Relaxed crystal structures

Ag2CdSnO4 (C2/m), relaxed in r2SCAN:
{"group": "C2/m", "cell": {"a": 12.746, "b": 3.24, "c": 5.86, "beta": 98.28}, "sites": [["Cd", "2a", 0, 0, 0], ["Sn", "2d", 0, 0.5, 0.5], ["Ag", "4i", 0.2524, 0, 0.72], ["O", "4i", 0.0864, 0, 0.6665], ["O", "4i", 0.5831, 0, 0.2277]]}

AgCdSCl (P4/mmm), relaxed in r2SCANh:
{"group": "P4/mmm", "cell": {"a": 3.874, "c": 5.484}, "sites": [["Cd", "1a", 0, 0, 0], ["Ag", "1d", 0.5, 0.5, 0.5], ["S", "1c", 0.5, 0.5, 0], ["Cl", "1b", 0, 0, 0.5]]}

CdHfN2 (R-3m), relaxed in r2SCANh:
{"group": "R-3m", "cell": {"a": 3.281, "c": 16.231}, "sites": [["Cd", "3a", 0, 0, 0], ["Hf", "3b", 0, 0, 0.5], ["N", "6c", 0, 0, 0.237]]}

CdSi7P2 (I-4m2), relaxed in r2SCAN:
{"group": "I-4m2", "cell": {"a": 3.835, "c": 28.127}, "sites": [["Cd", "2a", 0, 0, 0], ["P", "4f", 0, 0.5, 0.0592], ["Si", "4e", 0, 0, 0.6048], ["Si", "4f", 0, 0.5, 0.847], ["Si", "4e", 0, 0, 0.2015], ["Si", "2c", 0, 0.5, 0.25]]}

MgCdP4 (Pc), relaxed in r2SCAN:
{"group": "Pc", "cell": {"a": 5.212, "b": 5.408, "c": 9.896, "beta": 90.02}, "sites": [["Cd", "2a", 0.2606, 0.855, 0.1522], ["Mg", "2a", 0.7626, 0.6546, 0.851], ["P", "2a", 0.6067, 0.1991, 0.121], ["P", "2a", 0.1045, 0.3133, 0.8795], ["P", "2a", 0.9065, 0.0277, 0.9931], ["P", "2a", 0.4103, 0.4808, 0.0046]]}

CdP2 (I4122), relaxed in r2SCANh:
{"group": "I4_122", "cell": {"a": 7.745, "c": 4.469}, "sites": [["Cd", "4b", 0, 0, 0.5], ["P", "8f", 0.0769, 0.25, 0.125]]}

HgCdP4 (Pc), relaxed in r2SCAN:
{"group": "Pc", "cell": {"a": 5.174, "b": 5.441, "c": 9.9, "beta": 90.16}, "sites": [["Cd", "2a", 0.2606, 0.8475, 0.1522], ["Hg", "2a", 0.7602, 0.637, 0.841], ["P", "2a", 0.6076, 0.1852, 0.1202], ["P", "2a", 0.1074, 0.307, 0.881], ["P", "2a", 0.9098, 0.0194, 0.9923], ["P", "2a", 0.4139, 0.4747, 0.007]]}

CdP2 (Pna21), relaxed in r2SCANh:
{"group": "Pna2_1", "cell": {"a": 9.907, "b": 5.428, "c": 5.198}, "sites": [["Cd", "4a", 0.152, 0.1006, 0.2606], ["P", "4a", 0.1198, 0.4407, 0.606], ["P", "4a", 0.9936, 0.2746, 0.9093]]}
